Relaxed structures: RbSr2AsI2

In RbSr2AsI2, every Rb atom was replaced by Na, K or Cs. Each began in the structure of RbSr2AsI2, and the atoms and the lattice relaxed within its symmetry.

RbSr2AsI2 (P-6m2), relaxed in rSCAN (VASP):
{"group": "P-6m2", "cell": {"a": 4.583, "c": 13.106}, "sites": [["As", "1a", 0, 0, 0], ["I", "2i", "2/3", "1/3", 0.3118], ["Rb", "1d", "1/3", "2/3", 0.5], ["Sr", "2h", "1/3", "2/3", 0.1296]]}

NaSr2AsI2 (P-6m2), relaxed in rSCAN (VASP):
{"group": "P-6m2", "cell": {"a": 4.485, "c": 12.374}, "sites": [["As", "1a", 0, 0, 0], ["I", "2i", "2/3", "1/3", 0.3348], ["Na", "1d", "1/3", "2/3", 0.5], ["Sr", "2h", "1/3", "2/3", 0.1381]]}

KSr2AsI2 (P-6m2), relaxed in rSCAN (VASP):
{"group": "P-6m2", "cell": {"a": 4.557, "c": 12.83}, "sites": [["As", "1a", 0, 0, 0], ["I", "2i", "2/3", "1/3", 0.3199], ["K", "1d", "1/3", "2/3", 0.5], ["Sr", "2h", "1/3", "2/3", 0.1326]]}

CsSr2AsI2 (P-6m2), relaxed in rSCAN (VASP):
{"group": "P-6m2", "cell": {"a": 4.606, "c": 13.488}, "sites": [["As", "1a", 0, 0, 0], ["Cs", "1d", "1/3", "2/3", 0.5], ["I", "2i", "2/3", "1/3", 0.3015], ["Sr", "2h", "1/3", "2/3", 0.1258]]}

KSr2AsI2 (P-6m2), held on the lattice of RbSr2AsI2, relaxed in rSCAN (VASP):
{"group": "P-6m2", "cell": {"a": 4.583, "c": 13.106}, "sites": [["As", "1a", 0, 0, 0], ["I", "2i", "2/3", "1/3", 0.3189], ["K", "1d", "1/3", "2/3", 0.5], ["Sr", "2h", "1/3", "2/3", 0.1309]]}
